Relaxed point defects in As2Te3 (P21/m)

Each is one defect in a periodic cell, named by the atoms that it adds and removes. Nearby atoms may have rearranged, and its site needn't be the most stable one. Unless it was free, the lattice is the bulk crystal's, which may come from another functional.

Mo in place of one As atom (As31MoTe48, charge +3), loosely relaxed in r2SCAN+rVV10:
80
Lattice="4.7071 0 10.0463 9.3086 0 -10.0916 0 16.2337 0" pbc="T T T"
As 8.249 14.12 -8.357
As 8.255 10.182 -8.31
As 8.13 6.165 -8.246
As 8.039 2.045 -8.14
Te 6.97 0.009 -6.69
Te 7.005 8.091 -6.675
Te 10.511 10.133 -6.69
Te 7.074 12.181 -6.663
Te 10.517 14.218 -6.7
Te 10.34 2.009 -6.581
Te 6.87 4.041 -6.569
Te 10.364 6.089 -6.584
Te 5.828 2.005 -3.493
Te 5.831 6.121 -3.497
Te 5.907 10.176 -3.482
Te 9.399 12.183 -3.479
Te 5.906 14.187 -3.466
Te 9.341 4.059 -3.368
Te 9.339 8.159 -3.424
Te 9.332 16.211 -3.436
As 11.788 12.173 -2.103
Mo 11.756 4.112 -2.001
As 4.757 12.16 -2.024
As 4.737 4.013 -1.907
As 8.147 10.154 -1.885
As 8.18 14.211 -1.916
As 4.702 0.085 -1.81
As 11.513 0.087 -1.776
As 8.101 2.085 -1.801
As 8.086 6.035 -1.841
As 4.701 8.015 -1.835
As 11.444 8.128 -1.687
Te 13.879 4.048 -0.322
Te 3.457 2.038 -0.179
Te 10.522 2.145 -0.196
Te 10.528 5.91 -0.216
Te 6.95 4.047 -0.141
Te 3.493 6.056 -0.147
Te 0.046 0.011 -0.021
Te 6.961 0.047 -0.022
Te 6.993 8.067 -0.021
Te 10.55 10.121 -0.047
Te 7.036 12.178 0.026
Te 10.547 14.231 -0.007
Te 0.029 8.104 0.062
Te 3.518 10.143 0.059
Te 0.052 12.181 0.063
Te 3.525 14.224 0.079
As 5.79 10.207 1.708
As 2.312 16.135 1.731
As 2.321 8.233 1.754
As 9.416 8.261 1.781
As 2.37 12.194 1.807
As 5.771 14.19 1.769
As 9.466 16.05 1.764
As 5.846 1.956 2.007
As 5.846 6.202 2.027
As 9.323 12.207 1.995
As 9.215 4.043 2.139
As 2.228 4.064 2.172
Te 4.72 8.163 3.432
Te 8.264 10.126 3.4
Te 4.739 12.155 3.39
Te 8.255 14.202 3.433
Te 8.047 2.013 3.541
Te 8.125 6.129 3.5
Te 4.687 16.199 3.458
Te 4.506 4.062 3.585
Te 7.03 4.064 6.518
Te 7.085 8.113 6.572
Te 3.547 10.106 6.609
Te 7.1 12.151 6.551
Te 3.592 14.208 6.572
Te 7.05 16.231 6.573
Te 3.387 2.092 6.659
Te 3.417 5.963 6.664
As 5.904 10.072 8.017
As 5.818 14.279 8.107
As 5.998 2.035 8.151
As 6.07 5.947 8.225

Mo in place of one As atom (As31MoTe48, charge +1, atomic moments summing to 1.8 μB), relaxed in r2SCAN+rVV10:
80
Lattice="4.7071 0 10.0463 9.3086 0 -10.0916 0 16.2337 0" pbc="T T T"
Te 9.308 8.115 -10.084
As 8.196 10.212 -8.314
As 8.213 14.137 -8.324
As 8.084 2.004 -8.187
As 8.101 6.156 -8.189
Te 6.99 8.129 -6.664
Te 10.531 10.146 -6.681
Te 7.043 12.17 -6.68
Te 10.529 14.188 -6.685
Te 6.987 16.219 -6.674
Te 10.346 2.019 -6.588
Te 6.875 4.057 -6.584
Te 10.376 6.115 -6.589
Te 5.776 2.023 -3.46
Te 5.791 6.102 -3.454
Te 9.329 8.125 -3.46
Te 5.918 10.13 -3.5
Te 9.42 12.174 -3.503
Te 5.923 14.202 -3.486
Te 9.328 16.228 -3.462
Te 9.312 4.069 -3.383
As 4.8 12.153 -2.099
As 11.799 12.151 -2.12
Mo 11.636 4.05 -1.873
As 8.194 10.097 -1.94
As 8.192 14.225 -1.942
As 4.625 0.125 -1.768
As 11.615 0.101 -1.849
As 8.077 2.066 -1.843
As 4.665 4.05 -1.846
As 8.1 6.048 -1.837
As 4.641 7.979 -1.784
As 11.634 8 -1.842
Te 10.521 2.104 -0.197
Te 13.888 4.05 -0.219
Te 10.519 5.999 -0.188
Te 3.477 2.031 -0.098
Te 6.958 4.045 -0.106
Te 3.486 6.061 -0.087
Te 6.997 0.018 -0.02
Te 7.01 8.108 -0.015
Te 3.527 10.151 0.049
Te 10.53 10.161 0.042
Te 7.036 12.185 0.033
Te 10.535 14.198 0.04
Te 0.043 12.184 0.058
Te 3.53 14.219 0.065
As 2.374 8.263 1.766
As 9.392 8.284 1.779
As 5.856 10.222 1.765
As 2.367 12.191 1.814
As 9.396 12.164 1.768
As 5.879 14.149 1.802
As 2.4 16.098 1.759
As 9.417 16.05 1.78
As 5.835 1.97 1.915
As 5.816 6.169 1.912
As 9.215 4.077 2.118
As 2.211 4.073 2.161
Te 4.685 8.142 3.399
Te 8.228 10.14 3.391
Te 4.737 12.171 3.415
Te 8.245 14.202 3.402
Te 4.675 16.21 3.437
Te 8.077 2.028 3.488
Te 4.554 4.058 3.491
Te 8.095 6.111 3.492
Te 7.041 0.012 6.612
Te 6.962 4.068 6.573
Te 7.054 8.11 6.61
Te 3.608 10.126 6.572
Te 7.119 12.175 6.565
Te 3.621 14.197 6.569
Te 3.461 2.068 6.666
Te 3.454 6.047 6.681
As 5.908 10.068 8.113
As 5.886 14.252 8.129
As 5.877 2.056 8.227
As 5.9 6.005 8.22
Te 4.711 0.008 10.039

Mo in place of one As atom (As31MoTe48, charge -1, atomic moments summing to 1.9 μB), loosely relaxed in r2SCAN+rVV10:
80
Lattice="4.7071 0 10.0463 9.3086 0 -10.0916 0 16.2337 0" pbc="T T T"
Te 9.306 8.102 -10.065
Te 9.324 12.184 -10.009
As 8.184 10.201 -8.269
As 8.244 14.168 -8.296
As 8.064 1.994 -8.163
As 8.114 6.232 -8.143
Te 10.464 2.086 -6.76
Te 6.952 0.001 -6.663
Te 10.476 6.018 -6.745
Te 10.533 10.152 -6.676
Te 10.522 14.19 -6.689
Te 6.941 4.056 -6.595
Te 6.965 8.128 -6.633
Te 7.033 12.164 -6.645
Te 5.812 2.08 -3.48
Te 9.318 4.072 -3.474
Te 5.823 6.075 -3.466
Te 9.386 8.085 -3.48
Te 5.907 10.13 -3.468
Te 9.386 12.159 -3.542
Te 5.886 14.215 -3.456
Te 9.325 0.017 -3.431
As 11.749 12.139 -2.238
As 11.561 4.03 -1.974
As 4.763 8.086 -2.006
As 8.263 10.048 -1.986
As 4.673 16.154 -1.978
As 11.595 0.163 -1.79
As 8.083 2.054 -1.818
As 4.638 4.048 -1.819
As 11.657 7.961 -1.813
As 8.163 14.346 -1.832
As 8.177 6.047 -1.747
As 4.6 12.139 -1.728
Te 10.477 2.047 -0.102
Te 6.995 4.05 -0.062
Te 10.491 6.057 -0.093
Te 7.027 8.121 -0.062
Te 7.006 16.231 -0.084
Te 3.43 2.127 0.035
Te 0.084 4.04 0.001
Te 3.437 5.989 0.038
Te 3.518 10.146 0.01
Te 10.546 10.166 0.014
Te 3.534 14.205 -0.035
Te 10.533 14.204 0.019
Te 7.037 12.18 0.059
Mo 2.28 4.058 1.738
As 9.371 8.292 1.702
As 2.337 12.163 1.716
As 5.879 14.124 1.739
As 9.435 16.086 1.714
As 5.852 10.251 1.789
As 9.382 12.192 1.822
As 2.326 0.005 1.888
As 5.84 6.152 1.896
As 2.319 8.163 1.888
As 5.83 2.069 2.018
As 9.227 4.099 2.087
Te 4.531 4.084 3.341
Te 4.649 0.012 3.433
Te 4.661 8.104 3.421
Te 8.224 10.138 3.391
Te 4.742 12.167 3.385
Te 8.227 14.19 3.381
Te 8.108 2.028 3.492
Te 8.107 6.119 3.475
Te 3.609 10.103 6.54
Te 3.597 14.217 6.534
Te 3.488 2.041 6.629
Te 7.003 4.068 6.623
Te 3.525 6.089 6.615
Te 7.04 8.116 6.6
Te 7.038 16.197 6.594
Te 7.109 12.139 6.652
As 5.906 10.042 8.128
As 5.851 14.233 8.128
As 5.858 2.099 8.3
As 5.873 6.002 8.26
Te 4.704 0.002 10.041

Mo in place of one As atom (As31MoTe48, atomic moments summing to 2.5 μB), relaxed in r2SCAN+rVV10:
80
Lattice="4.7071 0 10.0463 9.3086 0 -10.0916 0 16.2337 0" pbc="T T T"
Te 9.306 8.104 -10.057
Te 9.334 12.178 -10.018
As 8.208 10.199 -8.279
As 8.26 14.158 -8.281
As 8.066 1.98 -8.174
As 8.093 6.206 -8.161
Te 10.459 2.075 -6.774
Te 10.445 6.036 -6.764
Te 10.516 10.152 -6.677
Te 10.524 14.182 -6.687
Te 6.958 16.215 -6.665
Te 6.932 4.046 -6.591
Te 6.945 8.128 -6.642
Te 7.045 12.173 -6.648
Te 5.81 2.048 -3.473
Te 9.305 4.061 -3.483
Te 5.814 6.083 -3.463
Te 9.375 8.096 -3.481
Te 5.901 10.142 -3.477
Te 9.418 12.159 -3.514
Te 9.331 0.002 -3.43
Te 5.873 14.22 -3.436
As 11.789 12.131 -2.172
As 11.554 4.044 -1.969
As 4.763 8.128 -1.983
As 8.282 10.078 -1.967
As 4.693 16.184 -1.963
As 11.589 0.16 -1.801
As 8.096 2.071 -1.817
As 4.627 4.06 -1.828
As 8.141 6.059 -1.758
As 11.635 7.951 -1.841
As 4.634 12.186 -1.781
As 8.212 14.327 -1.815
Te 7.005 -0.001 -0.082
Te 10.474 2.047 -0.107
Te 6.993 4.048 -0.076
Te 10.482 6.063 -0.109
Te 7.015 8.106 -0.059
Te 14.012 0.005 -0.048
Te 3.43 2.118 0.041
Te 0.068 4.044 0.006
Te 3.428 5.978 0.025
Te 3.527 10.146 0.007
Te 10.538 10.154 0.008
Te 3.54 14.202 -0.022
Te 10.529 14.206 0.013
Te 7.039 12.172 0.062
Mo 2.289 4.06 1.724
As 9.38 8.265 1.721
As 2.373 12.166 1.736
As 5.892 14.139 1.738
As 9.43 16.084 1.731
As 5.865 10.233 1.797
As 9.391 12.179 1.81
As 2.324 0.018 1.861
As 5.826 6.148 1.923
As 2.293 8.151 1.868
As 5.814 2.062 2.009
As 9.218 4.078 2.087
Te 4.653 0.006 3.421
Te 4.536 4.075 3.353
Te 4.663 8.1 3.43
Te 8.217 10.145 3.391
Te 4.742 12.171 3.391
Te 8.22 14.186 3.376
Te 8.106 2.027 3.495
Te 8.106 6.109 3.477
Te 3.491 2.041 6.625
Te 6.989 4.062 6.627
Te 3.5 6.075 6.606
Te 7.049 8.115 6.602
Te 3.629 10.109 6.55
Te 7.112 12.163 6.639
Te 3.596 14.207 6.555
Te 7.024 16.229 6.598
As 5.928 10.078 8.122
As 5.86 14.252 8.122
As 5.838 2.085 8.281
As 5.873 6.004 8.264

Mo in place of one As atom (As31MoTe48, charge +2, atomic moments summing to 1.1 μB), relaxed in r2SCAN+rVV10:
80
Lattice="4.7071 0 10.0463 9.3086 0 -10.0916 0 16.2337 0" pbc="T T T"
As 8.2 10.198 -8.336
As 8.214 14.137 -8.341
As 8.099 2.004 -8.161
As 8.118 6.164 -8.173
Te 7.009 8.137 -6.657
Te 10.511 10.152 -6.691
Te 7.047 12.167 -6.681
Te 10.527 14.194 -6.694
Te 6.999 16.216 -6.672
Te 10.36 2.017 -6.587
Te 6.895 4.053 -6.558
Te 10.39 6.122 -6.582
Te 5.791 2.02 -3.469
Te 5.797 6.102 -3.461
Te 5.912 10.134 -3.509
Te 9.413 12.173 -3.51
Te 5.928 14.193 -3.503
Te 9.34 16.223 -3.452
Te 9.324 4.074 -3.385
Te 9.338 8.131 -3.449
As 4.793 12.158 -2.107
As 11.785 12.152 -2.131
Mo 11.662 4.067 -1.891
As 8.167 10.112 -1.936
As 8.18 14.218 -1.941
As 4.629 0.137 -1.779
As 11.579 0.1 -1.813
As 8.092 2.075 -1.848
As 4.691 4.043 -1.85
As 8.092 6.049 -1.839
As 4.645 7.973 -1.796
As 11.559 8.039 -1.778
Te 10.516 2.12 -0.194
Te 13.897 4.049 -0.233
Te 10.522 5.981 -0.191
Te 3.486 2.032 -0.104
Te 6.969 4.048 -0.116
Te 3.497 6.055 -0.093
Te 0.02 0.005 0.001
Te 7.006 0.022 -0.013
Te 0.01 8.111 0.018
Te 7.012 8.098 -0.014
Te 3.526 10.148 0.049
Te 10.529 10.142 0.01
Te 0.044 12.183 0.049
Te 7.03 12.184 0.019
Te 10.534 14.215 0.028
Te 3.534 14.217 0.067
As 2.385 16.107 1.75
As 2.357 8.264 1.761
As 9.395 8.273 1.791
As 5.814 10.215 1.753
As 2.357 12.192 1.805
As 5.838 14.161 1.786
As 9.429 16.055 1.779
As 5.845 1.964 1.919
As 5.825 6.171 1.922
As 9.358 12.171 1.852
As 2.226 4.078 2.172
As 9.233 4.067 2.17
Te 4.694 8.146 3.398
Te 8.236 10.136 3.399
Te 4.726 12.16 3.413
Te 8.256 14.193 3.407
Te 4.693 16.209 3.434
Te 8.076 2.025 3.516
Te 4.554 4.058 3.513
Te 8.105 6.122 3.507
Te 7.11 12.174 6.534
Te 7.046 0.012 6.605
Te 6.972 4.067 6.567
Te 7.056 8.106 6.597
Te 3.578 10.109 6.57
Te 3.608 14.199 6.567
Te 3.457 2.068 6.665
Te 3.45 6.03 6.694
As 5.891 10.07 8.066
As 5.87 14.256 8.105
As 5.879 2.057 8.21
As 5.918 5.99 8.211

Mo in place of one As atom (As31MoTe48, charge +3), relaxed in HSE06:
80
Lattice="4.7071 0 10.0463 9.3086 0 -10.0916 0 16.2337 0" pbc="T T T"
As 8.315 14.021 -8.408
As 8.286 6.369 -8.288
As 8.327 10.217 -8.288
As 7.882 2.172 -7.905
Te 6.967 0.001 -6.679
Te 7.062 8.147 -6.675
Te 10.546 10.135 -6.668
Te 7.143 12.194 -6.672
Te 10.524 14.203 -6.722
Te 10.199 2.072 -6.552
Te 10.355 6.134 -6.574
Te 6.693 4.045 -6.423
Te 5.788 1.987 -3.487
Te 5.816 6.104 -3.492
Te 6.02 10.14 -3.477
Te 5.989 14.156 -3.45
Te 9.283 4.076 -3.364
Te 9.324 8.178 -3.376
Te 9.434 12.158 -3.409
Te 9.282 16.179 -3.411
As 4.833 12.117 -2.162
As 11.868 12.174 -2.22
Mo 11.769 4.121 -2.016
As 4.771 4.01 -1.939
As 8.201 14.169 -1.903
As 11.421 0.158 -1.817
As 8.102 2.125 -1.786
As 8.089 5.984 -1.843
As 4.707 7.917 -1.821
As 8.124 10.109 -1.827
As 4.774 0.183 -1.74
As 11.359 8.016 -1.648
Te 13.842 4.069 -0.361
Te 10.466 2.202 -0.274
Te 10.482 5.882 -0.267
Te 3.436 2.062 -0.245
Te 6.927 4.054 -0.211
Te 3.46 6.044 -0.217
Te 6.911 0.122 -0.027
Te 6.939 8.042 0.022
Te 10.613 10.056 -0.009
Te 10.576 14.204 0.038
Te 0.088 8.152 0.138
Te 3.537 10.156 0.133
Te 0.113 12.136 0.104
Te 7.042 12.159 0.052
Te 3.532 14.176 0.131
As 5.77 10.214 1.672
As 2.325 16.019 1.683
As 2.382 8.283 1.796
As 9.542 8.349 1.814
As 2.405 12.175 1.836
As 5.728 14.14 1.756
As 9.556 15.916 1.783
As 9.425 12.165 2.046
As 5.769 1.91 2.072
As 5.827 6.235 2.088
As 2.121 4.071 2.238
As 9.088 4.001 2.311
Te 8.391 10.126 3.45
Te 4.758 12.175 3.378
Te 8.366 14.14 3.444
Te 4.647 16.144 3.426
Te 4.739 8.19 3.458
Te 7.911 1.992 3.615
Te 4.373 4.037 3.625
Te 8.044 6.107 3.57
Te 7.291 12.104 6.306
Te 6.976 4.062 6.48
Te 7.118 8.071 6.498
Te 3.646 10.167 6.497
Te 6.955 0.046 6.563
Te 3.244 2.069 6.637
Te 3.402 5.893 6.588
Te 3.545 14.273 6.557
As 6.054 10.187 7.684
As 6.047 2.08 8.081
As 5.692 14.504 8.122
As 6.038 5.897 8.192
Te 4.765 16.216 9.957

Mo in place of one As atom (As31MoTe48, charge +1, atomic moments summing to 1.8 μB), relaxed in HSE06:
80
Lattice="4.7071 0 10.0463 9.3086 0 -10.0916 0 16.2337 0" pbc="T T T"
Te 9.308 8.116 -10.076
As 8.222 10.24 -8.328
As 8.253 14.094 -8.347
As 8.053 1.978 -8.137
As 8.094 6.199 -8.145
Te 6.988 8.132 -6.677
Te 10.576 10.156 -6.69
Te 7.098 12.171 -6.696
Te 10.576 14.185 -6.697
Te 6.985 16.229 -6.687
Te 10.265 2.044 -6.575
Te 6.796 4.059 -6.607
Te 10.299 6.105 -6.572
Te 5.734 2.025 -3.452
Te 5.749 6.099 -3.454
Te 5.988 10.135 -3.513
Te 9.488 12.172 -3.479
Te 5.998 14.193 -3.495
Te 9.252 4.069 -3.379
Te 9.329 8.125 -3.448
Te 9.324 16.218 -3.442
As 4.869 12.157 -2.178
As 11.873 12.159 -2.202
As 8.211 10.063 -1.987
As 8.223 14.253 -1.986
Mo 11.606 4.049 -1.903
As 4.637 4.054 -1.88
As 4.596 0.214 -1.758
As 11.576 0.175 -1.833
As 8.035 2.104 -1.818
As 8.076 6.02 -1.823
As 4.617 7.893 -1.774
As 11.607 7.927 -1.832
Te 10.484 2.115 -0.253
Te 13.877 4.044 -0.286
Te 3.449 2.056 -0.151
Te 6.92 4.049 -0.189
Te 10.488 5.989 -0.247
Te 3.461 6.043 -0.15
Te 0.006 0.007 -0.007
Te 6.981 0.041 -0.016
Te 7.005 8.098 -0.013
Te 3.556 10.168 0.113
Te 10.565 10.181 0.104
Te 0.08 12.18 0.133
Te 7.077 12.182 0.103
Te 3.564 14.201 0.118
Te 10.573 14.172 0.096
As 5.887 10.25 1.74
As 2.435 16.013 1.75
As 2.406 8.345 1.757
As 9.429 8.36 1.764
As 2.4 12.186 1.838
As 9.422 12.156 1.806
As 5.924 14.115 1.764
As 9.471 15.959 1.77
As 5.806 1.927 1.968
As 5.8 6.204 1.975
As 2.117 4.071 2.228
As 9.123 4.07 2.204
Te 4.69 8.154 3.392
Te 8.278 10.155 3.39
Te 4.802 12.173 3.389
Te 8.292 14.179 3.399
Te 4.689 16.199 3.412
Te 8 2.035 3.512
Te 4.471 4.063 3.488
Te 8.022 6.111 3.513
Te 7.03 0.007 6.624
Te 6.889 4.064 6.588
Te 7.052 8.109 6.619
Te 3.672 10.128 6.561
Te 7.189 12.17 6.583
Te 3.688 14.192 6.557
Te 3.421 2.045 6.663
Te 3.42 6.063 6.674
As 5.926 10.042 8.056
As 5.906 14.294 8.083
As 5.873 5.975 8.247
As 5.841 2.089 8.255

Mo in place of one As atom (As31MoTe48, atomic moments summing to 2.5 μB), relaxed in HSE06:
80
Lattice="4.7071 0 10.0463 9.3086 0 -10.0916 0 16.2337 0" pbc="T T T"
As 8.226 10.239 -8.322
As 8.249 14.094 -8.34
As 8.08 1.957 -8.172
As 8.089 6.185 -8.156
Te 6.985 8.123 -6.68
Te 10.58 10.154 -6.689
Te 7.097 12.167 -6.688
Te 10.578 14.189 -6.697
Te 6.986 16.232 -6.69
Te 10.286 2.039 -6.604
Te 6.811 4.06 -6.639
Te 10.306 6.103 -6.592
Te 5.995 10.136 -3.512
Te 9.494 12.174 -3.47
Te 6.005 14.198 -3.5
Te 5.725 2.037 -3.432
Te 9.251 4.071 -3.381
Te 5.743 6.083 -3.437
Te 9.336 8.122 -3.44
Te 9.332 16.227 -3.437
As 4.882 12.16 -2.175
As 11.879 12.161 -2.182
As 8.214 10.06 -1.978
As 8.221 14.26 -1.985
Mo 11.606 4.056 -1.86
As 11.569 0.171 -1.813
As 8.042 2.117 -1.802
As 4.614 4.051 -1.848
As 8.086 5.995 -1.827
As 4.606 7.881 -1.763
As 11.608 7.935 -1.822
As 4.579 0.228 -1.744
Te 13.895 4.047 -0.265
Te 10.479 2.099 -0.232
Te 6.924 4.05 -0.183
Te 10.486 6.014 -0.227
Te 3.444 2.055 -0.131
Te 3.454 6.045 -0.135
Te 6.985 0.026 -0.016
Te 0.003 8.128 0.007
Te 7.002 8.114 -0.002
Te 0.001 16.232 0.001
Te 3.556 10.173 0.107
Te 10.56 10.185 0.114
Te 0.078 12.182 0.131
Te 7.083 12.182 0.098
Te 3.564 14.196 0.113
Te 10.565 14.173 0.107
As 5.907 10.233 1.73
As 2.433 16.017 1.743
As 2.403 8.34 1.754
As 9.414 8.348 1.774
As 2.425 12.186 1.837
As 9.43 12.158 1.793
As 5.932 14.121 1.766
As 9.453 15.978 1.782
As 5.795 1.935 1.915
As 5.791 6.2 1.944
As 2.133 4.075 2.2
As 9.137 4.075 2.164
Te 4.688 8.148 3.379
Te 8.263 10.152 3.391
Te 4.796 12.176 3.389
Te 8.276 14.191 3.403
Te 4.69 16.211 3.391
Te 8.008 2.043 3.471
Te 4.494 4.056 3.457
Te 8.024 6.105 3.487
Te 7.034 0.003 6.624
Te 6.887 4.063 6.613
Te 7.055 8.114 6.626
Te 3.671 10.132 6.569
Te 7.199 12.173 6.586
Te 3.688 14.189 6.564
Te 3.423 2.021 6.679
Te 3.424 6.092 6.683
As 5.924 10.033 8.079
As 5.919 14.279 8.075
As 5.778 2.078 8.229
As 5.825 5.985 8.233
